Relaxed structures: P21/m NbSe3(001) on Pnnm FeSe2(010)

3 cells of NbSe3(001) on 6 of FeSe2(010), with [010] along [201]; the film is strained by +0.5% and −3.8% in the plane and +1.6% along its normal. The learned potential PET-MAD placed the film on the substrate, for up to three pairs of terminations. DFT then relaxed up to 6 Å on each side of the interface, with the rest of the substrate held and the rest of the film rigid, and the same atoms of each slab alone.

The interface (48 Fe, 18 Nb and 150 Se atoms), relaxed in r2SCAN+rVV10:
216
Lattice="3.5716 9.5407 0 -10.7149 0 0 0 0 51.2" pbc="T T F"
Se -7.144 3.744 6.777
Se -3.573 3.744 6.777
Se -0.001 3.744 6.777
Se -7.144 8.515 6.777
Se -3.573 8.515 6.777
Se -0.001 8.515 6.777
Fe -8.931 2.478 7.677
Fe -5.36 2.478 7.677
Fe -1.788 2.478 7.677
Fe -5.359 7.248 7.677
Fe -1.788 7.248 7.677
Fe 1.784 7.248 7.677
Se -7.145 1.02 8.254
Se -3.573 1.02 8.254
Se -0.001 1.02 8.254
Se -7.145 5.79 8.254
Se -3.573 5.79 8.254
Se -0.001 5.79 8.254
Se -8.931 3.416 9.686
Se -5.359 3.416 9.686
Se -1.788 3.416 9.686
Se -5.359 8.186 9.686
Se -1.788 8.186 9.686
Se 1.784 8.186 9.686
Fe -7.145 4.764 10.439
Fe -3.573 4.764 10.439
Fe -0.001 4.764 10.439
Fe -7.145 9.534 10.439
Fe -3.573 9.534 10.439
Fe -0.001 9.534 10.439
Se -8.931 1.367 11.187
Se -5.359 1.367 11.187
Se -1.788 1.367 11.187
Se -5.359 6.138 11.187
Se -1.788 6.138 11.187
Se 1.784 6.138 11.187
Se -7.143 3.752 12.555
Se -3.572 3.752 12.555
Se 0 3.752 12.555
Se -7.143 8.523 12.555
Se -3.572 8.523 12.555
Se 0 8.523 12.555
Fe -8.929 2.385 13.306
Fe -5.357 2.385 13.306
Fe -1.786 2.385 13.306
Fe -5.357 7.156 13.306
Fe -1.786 7.156 13.306
Fe 1.786 7.156 13.306
Se -7.143 1.018 14.056
Se -3.572 1.018 14.056
Se 0 1.018 14.056
Se -7.143 5.788 14.056
Se -3.572 5.788 14.056
Se 0 5.788 14.056
Se -8.929 3.403 15.428
Se -5.357 3.403 15.428
Se -1.786 3.403 15.428
Se -5.357 8.174 15.428
Se -1.786 8.174 15.428
Se 1.786 8.174 15.428
Fe -7.143 0 16.178
Fe -3.572 0 16.178
Fe 0 0 16.178
Fe -7.143 4.77 16.178
Fe -3.572 4.77 16.178
Fe 0 4.77 16.178
Se -8.929 1.367 16.928
Se -5.357 1.367 16.928
Se -1.786 1.367 16.928
Se -5.357 6.137 16.928
Se -1.786 6.137 16.928
Se 1.786 6.137 16.928
Se -7.143 3.752 18.3
Se -3.572 3.752 18.3
Se 0 3.752 18.3
Se -7.143 8.523 18.3
Se -3.572 8.523 18.3
Se 0 8.523 18.3
Fe -8.929 2.385 19.051
Fe -5.357 2.385 19.051
Fe -1.786 2.385 19.051
Fe -5.357 7.156 19.051
Fe -1.786 7.156 19.051
Fe 1.786 7.156 19.051
Se -7.143 1.018 19.801
Se -3.572 1.018 19.801
Se 0 1.018 19.801
Se -7.143 5.788 19.801
Se -3.572 5.788 19.801
Se 0 5.788 19.801
Se -8.929 3.403 21.173
Se -5.357 3.403 21.173
Se -1.786 3.403 21.173
Se -5.357 8.174 21.173
Se -1.786 8.174 21.173
Se 1.786 8.174 21.173
Fe -7.143 0 21.923
Fe -3.572 0 21.923
Fe 0 0 21.923
Fe -7.143 4.77 21.923
Fe -3.572 4.77 21.923
Fe 0 4.77 21.923
Se -8.929 1.367 22.673
Se -5.357 1.367 22.673
Se -1.786 1.367 22.673
Se -5.357 6.137 22.673
Se -1.786 6.137 22.673
Se 1.786 6.137 22.673
Se -7.149 3.742 24.036
Se -3.577 3.747 24.038
Se -0.004 3.745 24.035
Se -7.147 8.52 24.045
Se -0.004 8.518 24.043
Se -3.576 8.53 24.057
Fe -8.93 2.375 24.78
Fe -5.369 2.375 24.794
Fe -1.792 2.374 24.795
Fe 1.781 7.15 24.804
Fe -5.359 7.155 24.809
Fe -1.794 7.155 24.808
Se -3.577 1.024 25.524
Se -0.006 1.024 25.529
Se -7.148 5.798 25.539
Se -3.576 5.803 25.534
Se -0.011 5.8 25.532
Se -7.154 1.013 25.563
Se -8.942 3.406 26.907
Se -5.363 3.424 26.922
Se -1.802 3.406 26.939
Se -5.364 8.193 26.984
Se -1.805 8.18 26.984
Se 1.778 8.185 26.96
Fe -0.022 4.816 27.544
Fe -3.578 0.062 27.56
Fe -0.003 0.067 27.572
Fe -7.163 4.819 27.567
Fe -3.581 4.833 27.555
Fe -7.18 0.049 27.707
Se -1.789 1.329 28.433
Se -8.981 1.415 28.403
Se -5.335 1.382 28.376
Se -5.376 6.082 28.411
Se -1.784 6.068 28.432
Se 1.734 6.07 28.429
Se -3.311 8.796 30.083
Se -8.382 3.409 31.045
Se -5.111 2.101 31.138
Se -9.723 0.222 31.159
Se -3.866 5.346 31.242
Se -7.216 6.609 31.235
Se -1.11 2.846 31.42
Se 0.139 6.035 31.416
Se 1.273 9.19 31.425
Nb -4.898 7.649 31.938
Nb -7.358 1.076 31.966
Nb -6.215 4.372 32.045
Nb -0.708 0.869 33.145
Nb 0.545 4.042 33.117
Nb 1.72 7.236 33.166
Se -3.241 8.724 33.49
Se -5.681 2.378 33.582
Se -1.903 3.164 33.599
Se -4.487 5.608 33.603
Se -0.716 6.3 33.581
Se 0.423 9.49 33.585
Se -9.108 1.819 33.944
Se -7.91 5.008 34.024
Se -6.716 8.216 34.007
Se -0.856 0.932 35.873
Se 0.334 4.112 35.873
Se 1.525 7.292 35.873
Se -6.975 2.866 36.326
Se -5.784 6.046 36.326
Se -4.594 9.226 36.326
Se -4.881 0.302 36.504
Se -3.691 3.482 36.504
Se -2.5 6.662 36.504
Nb -9.374 1.919 36.953
Nb -8.184 5.099 36.953
Nb -6.993 8.279 36.953
Nb -5.147 2.225 38.283
Nb -3.956 5.405 38.283
Nb -2.766 8.585 38.283
Se -0.068 0.648 38.728
Se -2.694 3.13 38.725
Se 1.122 3.829 38.728
Se -1.504 6.31 38.725
Se 2.313 7.009 38.728
Se -0.313 9.49 38.725
Se -7.473 1.284 39.058
Se -6.283 4.465 39.058
Se -5.092 7.645 39.058
Se -5.097 2.21 41.011
Se -3.906 5.39 41.011
Se -2.716 8.57 41.011
Se -1.716 2.792 41.24
Se -0.526 5.972 41.24
Se 0.665 9.152 41.24
Se -9.864 0.355 41.445
Se -8.674 3.535 41.445
Se -7.483 6.715 41.445
Nb -7.405 1.258 41.823
Nb -6.215 4.438 41.823
Nb -5.024 7.619 41.823
Nb -3.185 1.512 42.985
Nb -1.994 4.692 42.985
Nb -0.804 7.872 42.985
Se -7.669 3.177 43.606
Se -6.479 6.357 43.606
Se -5.288 9.537 43.606
Se -5.558 0.589 43.754
Se -4.367 3.769 43.754
Se -3.177 6.949 43.754
Se -1.422 2.668 44.431
Se -0.231 5.848 44.431
Se 0.959 9.028 44.431

The strained slab of P21/m NbSe3(001) alone (18 Nb and 54 Se atoms), relaxed in r2SCAN+rVV10:
72
Lattice="3.5716 9.5407 0 -10.7149 0 0 0 0 28" pbc="T T F"
Se -3.411 8.789 6.906
Se -8.433 3.365 7.824
Se -7.244 6.61 7.774
Se -9.777 0.258 7.867
Se -5.128 2.19 7.914
Se -3.879 5.408 7.99
Se -1.114 2.824 8.13
Se 0.131 5.985 8.102
Se 1.243 9.189 8.13
Nb -7.404 1.046 8.626
Nb -6.271 4.471 8.73
Nb -4.938 7.684 8.696
Nb 0.507 4.011 9.834
Nb 1.712 7.23 9.832
Nb -0.745 0.863 9.863
Se -0.736 6.308 10.237
Se -5.75 2.367 10.252
Se -1.968 3.16 10.272
Se -4.56 5.617 10.341
Se -3.317 8.739 10.287
Se 0.385 9.47 10.278
Se -9.155 1.799 10.696
Se -7.947 5.005 10.727
Se -6.76 8.213 10.712
Se -0.875 0.914 12.568
Se 0.315 4.094 12.568
Se 1.506 7.274 12.568
Se -6.994 2.848 13.021
Se -5.803 6.028 13.021
Se -4.613 9.208 13.021
Se -4.9 0.284 13.199
Se -3.71 3.464 13.199
Se -2.519 6.644 13.199
Nb -9.393 1.901 13.648
Nb -8.203 5.081 13.648
Nb -7.012 8.261 13.648
Nb -5.166 2.207 14.978
Nb -3.975 5.387 14.978
Nb -2.785 8.567 14.978
Se -0.087 0.63 15.423
Se -2.713 3.112 15.42
Se 1.103 3.811 15.423
Se -1.522 6.292 15.42
Se 2.294 6.991 15.423
Se -0.332 9.472 15.42
Se -7.492 1.266 15.753
Se -6.302 4.447 15.753
Se -5.111 7.627 15.753
Se -5.115 2.192 17.706
Se -3.925 5.372 17.706
Se -2.735 8.552 17.706
Se -1.735 2.773 17.934
Se -0.544 5.954 17.934
Se 0.646 9.134 17.934
Se -9.883 0.337 18.14
Se -8.693 3.517 18.14
Se -7.502 6.697 18.14
Nb -7.424 1.24 18.518
Nb -6.234 4.42 18.518
Nb -5.043 7.601 18.518
Nb -3.204 1.494 19.68
Nb -2.013 4.674 19.68
Nb -0.823 7.854 19.68
Se -7.688 3.159 20.301
Se -6.498 6.339 20.301
Se -5.307 9.52 20.301
Se -5.577 0.571 20.448
Se -4.386 3.751 20.448
Se -3.196 6.931 20.448
Se -1.441 2.65 21.125
Se -0.25 5.83 21.125
Se 0.94 9.01 21.125

The interface (48 Fe, 18 Nb and 150 Se atoms), relaxed in r2SCAN+rVV10:
216
Lattice="3.5716 9.5407 0 -10.7149 0 0 0 0 50.4" pbc="T T F"
Se -7.144 3.744 6.652
Se -3.573 3.744 6.652
Se -0.001 3.744 6.652
Se -7.144 8.515 6.652
Se -3.573 8.515 6.652
Se -0.001 8.515 6.652
Fe -8.931 2.478 7.553
Fe -5.36 2.478 7.553
Fe -1.788 2.478 7.553
Fe -5.359 7.248 7.553
Fe -1.788 7.248 7.553
Fe 1.784 7.248 7.553
Se -7.145 1.02 8.129
Se -3.573 1.02 8.129
Se -0.001 1.02 8.129
Se -7.145 5.79 8.129
Se -3.573 5.79 8.129
Se -0.001 5.79 8.129
Se -8.931 3.416 9.561
Se -5.359 3.416 9.561
Se -1.788 3.416 9.561
Se -5.359 8.186 9.561
Se -1.788 8.186 9.561
Se 1.784 8.186 9.561
Fe -7.145 4.764 10.314
Fe -3.573 4.764 10.314
Fe -0.001 4.764 10.314
Fe -7.145 9.534 10.314
Fe -3.573 9.534 10.314
Fe -0.001 9.534 10.314
Se -8.931 1.367 11.062
Se -5.359 1.367 11.062
Se -1.788 1.367 11.062
Se -5.359 6.138 11.062
Se -1.788 6.138 11.062
Se 1.784 6.138 11.062
Se -7.143 3.752 12.431
Se -3.572 3.752 12.431
Se 0 3.752 12.431
Se -7.143 8.523 12.431
Se -3.572 8.523 12.431
Se 0 8.523 12.431
Fe -8.929 2.385 13.181
Fe -5.357 2.385 13.181
Fe -1.786 2.385 13.181
Fe -5.357 7.156 13.181
Fe -1.786 7.156 13.181
Fe 1.786 7.156 13.181
Se -7.143 1.018 13.931
Se -3.572 1.018 13.931
Se 0 1.018 13.931
Se -7.143 5.788 13.931
Se -3.572 5.788 13.931
Se 0 5.788 13.931
Se -8.929 3.403 15.303
Se -5.357 3.403 15.303
Se -1.786 3.403 15.303
Se -5.357 8.174 15.303
Se -1.786 8.174 15.303
Se 1.786 8.174 15.303
Fe -7.143 0 16.053
Fe -3.572 0 16.053
Fe 0 0 16.053
Fe -7.143 4.77 16.053
Fe -3.572 4.77 16.053
Fe 0 4.77 16.053
Se -8.929 1.367 16.804
Se -5.357 1.367 16.804
Se -1.786 1.367 16.804
Se -5.357 6.137 16.804
Se -1.786 6.137 16.804
Se 1.786 6.137 16.804
Se -7.143 3.752 18.176
Se -3.572 3.752 18.176
Se 0 3.752 18.176
Se -7.143 8.523 18.176
Se -3.572 8.523 18.176
Se 0 8.523 18.176
Fe -8.929 2.385 18.926
Fe -5.357 2.385 18.926
Fe -1.786 2.385 18.926
Fe -5.357 7.156 18.926
Fe -1.786 7.156 18.926
Fe 1.786 7.156 18.926
Se -7.143 1.018 19.676
Se -3.572 1.018 19.676
Se 0 1.018 19.676
Se -7.143 5.788 19.676
Se -3.572 5.788 19.676
Se 0 5.788 19.676
Se -8.929 3.403 21.048
Se -5.357 3.403 21.048
Se -1.786 3.403 21.048
Se -5.357 8.174 21.048
Se -1.786 8.174 21.048
Se 1.786 8.174 21.048
Fe -7.143 0 21.798
Fe -3.572 0 21.798
Fe 0 0 21.798
Fe -7.143 4.77 21.798
Fe -3.572 4.77 21.798
Fe 0 4.77 21.798
Se -8.929 1.367 22.549
Se -5.357 1.367 22.549
Se -1.786 1.367 22.549
Se -5.357 6.137 22.549
Se -1.786 6.137 22.549
Se 1.786 6.137 22.549
Se -3.574 3.747 23.915
Se -0.003 3.746 23.922
Se -7.147 3.761 23.935
Se -7.14 8.524 23.926
Se -3.576 8.516 23.907
Se 0.001 8.523 23.909
Fe -8.933 2.39 24.709
Fe -5.369 2.386 24.68
Fe -1.783 2.377 24.666
Fe -5.362 7.15 24.666
Fe -1.787 7.151 24.661
Fe 1.792 7.155 24.667
Se -7.139 1.033 25.395
Se -3.58 1.041 25.403
Se -0.008 1.015 25.45
Se -7.139 5.8 25.439
Se -3.576 5.792 25.396
Se -0.003 5.805 25.401
Se -1.785 3.408 26.811
Se -5.341 8.148 26.811
Se -1.777 8.185 26.787
Se 1.77 8.203 26.798
Se -5.397 3.419 26.881
Se -8.933 3.497 26.855
Fe -7.122 0.041 27.41
Fe -3.574 0.066 27.427
Fe -3.579 4.822 27.418
Fe -0.02 4.856 27.451
Fe -0.014 0.005 27.58
Fe -7.18 4.888 27.572
Se -8.896 1.288 28.202
Se -5.365 1.298 28.292
Se -1.835 1.359 28.282
Se -5.281 6.115 28.287
Se -1.83 6.117 28.275
Se 1.736 6.252 28.287
Se -6.738 8.434 29.851
Se -7.415 4.748 30.291
Se -8.531 1.581 30.722
Se 1.16 9.245 30.938
Se -1.015 2.91 30.994
Se 0.053 6.015 31.031
Se -2.051 8.623 31.148
Se -4.373 2.314 31.19
Se -3.242 5.474 31.177
Nb 2.391 7 31.494
Nb -0.018 0.599 31.726
Nb 1.322 3.874 31.764
Nb -4.152 0.332 32.925
Nb -2.883 3.575 32.954
Nb -1.739 6.712 32.95
Se -6.802 8.19 33.265
Se -9.102 1.874 33.401
Se -5.352 2.651 33.36
Se -7.935 5.156 33.392
Se -4.202 5.81 33.367
Se -3.028 8.987 33.36
Se -1.805 1.296 33.719
Se 0.597 7.668 33.703
Se -0.565 4.487 33.75
Se -4.143 0.367 35.702
Se -2.953 3.547 35.702
Se -1.762 6.727 35.702
Se 0.64 2.221 36.036
Se -6.264 2.922 36.028
Se 1.83 5.401 36.036
Se -5.074 6.102 36.028
Se 3.021 8.582 36.036
Se -3.883 9.283 36.028
Nb -1.815 1.314 36.474
Nb -0.624 4.494 36.474
Nb 0.566 7.674 36.474
Nb -6.036 1.015 37.8
Nb -4.845 4.196 37.8
Nb -3.655 7.376 37.8
Se -0.354 2.569 38.251
Se 0.837 5.75 38.251
Se 2.027 8.93 38.251
Se -3.641 1.952 38.43
Se -2.45 5.132 38.43
Se -1.26 8.313 38.43
Se -8.232 0.022 38.88
Se -7.042 3.203 38.88
Se -5.851 6.383 38.88
Se -5.814 0.939 40.701
Se -4.624 4.119 40.701
Se -3.433 7.299 40.701
Se -2.414 1.525 40.989
Se -1.223 4.705 40.989
Se -0.033 7.886 40.989
Se -9.302 2.222 41.197
Se -8.111 5.403 41.197
Se -6.92 8.583 41.197
Nb -6.854 3.133 41.621
Nb -5.663 6.313 41.621
Nb -4.473 9.493 41.621
Nb -4.121 0.351 42.614
Nb -2.931 3.531 42.614
Nb -1.74 6.711 42.614
Se -8.444 1.916 43.345
Se -7.254 5.096 43.345
Se -6.063 8.276 43.345
Se -1.821 1.315 43.398
Se -0.631 4.496 43.398
Se 0.56 7.676 43.398
Se -5.093 2.515 43.682
Se -3.902 5.695 43.682
Se -2.712 8.875 43.682

The strained slab of P21/m NbSe3(001) alone (18 Nb and 54 Se atoms), relaxed in r2SCAN+rVV10:
72
Lattice="3.5716 9.5407 0 -10.7149 0 0 0 0 26.88" pbc="T T F"
Se -8.81 1.806 6.809
Se -7.619 4.986 6.809
Se -6.429 8.166 6.809
Se -1.085 2.906 7.431
Se 0.105 6.087 7.43
Se 1.296 9.267 7.43
Se -4.365 2.302 7.586
Se -3.174 5.483 7.587
Se -1.984 8.663 7.586
Nb 0.083 0.667 8.203
Nb 1.274 3.849 8.203
Nb 2.465 7.028 8.203
Nb -4.11 0.391 9.363
Nb -2.92 3.571 9.364
Nb -1.729 6.752 9.363
Se -5.376 2.669 9.753
Se -4.185 5.849 9.753
Se -2.995 9.03 9.753
Se -9.17 1.942 9.965
Se -7.979 5.122 9.965
Se -6.788 8.302 9.965
Se -1.795 1.345 10.194
Se -0.605 4.525 10.194
Se 0.586 7.705 10.194
Se -4.182 0.413 12.142
Se -2.991 3.594 12.142
Se -1.801 6.774 12.142
Se 0.601 2.268 12.476
Se -6.303 2.969 12.469
Se 1.792 5.448 12.476
Se -5.112 6.149 12.469
Se 2.982 8.628 12.476
Se -3.922 9.329 12.469
Nb -1.853 1.361 12.914
Nb -0.663 4.541 12.914
Nb 0.528 7.721 12.914
Nb -6.074 1.062 14.241
Nb -4.884 4.242 14.241
Nb -3.693 7.422 14.241
Se -0.392 2.616 14.692
Se 0.798 5.796 14.692
Se 1.989 8.976 14.692
Se -3.679 1.999 14.871
Se -2.489 5.179 14.871
Se -1.298 8.359 14.871
Se -8.271 0.069 15.321
Se -7.08 3.249 15.321
Se -5.89 6.429 15.321
Se -5.853 0.985 17.142
Se -4.662 4.166 17.142
Se -3.472 7.346 17.142
Se -2.452 1.572 17.43
Se -1.262 4.752 17.43
Se -0.071 7.932 17.43
Se -9.34 2.269 17.638
Se -8.149 5.449 17.638
Se -6.959 8.629 17.638
Nb -6.892 3.179 18.062
Nb -5.702 6.359 18.062
Nb -4.511 9.54 18.062
Nb -4.159 0.397 19.054
Nb -2.969 3.578 19.054
Nb -1.778 6.758 19.054
Se -1.86 1.362 19.839
Se -8.483 1.962 19.785
Se -0.669 4.542 19.839
Se -7.292 5.143 19.785
Se 0.521 7.723 19.839
Se -6.102 8.323 19.785
Se -5.131 2.561 20.122
Se -3.941 5.742 20.122
Se -2.75 8.922 20.122
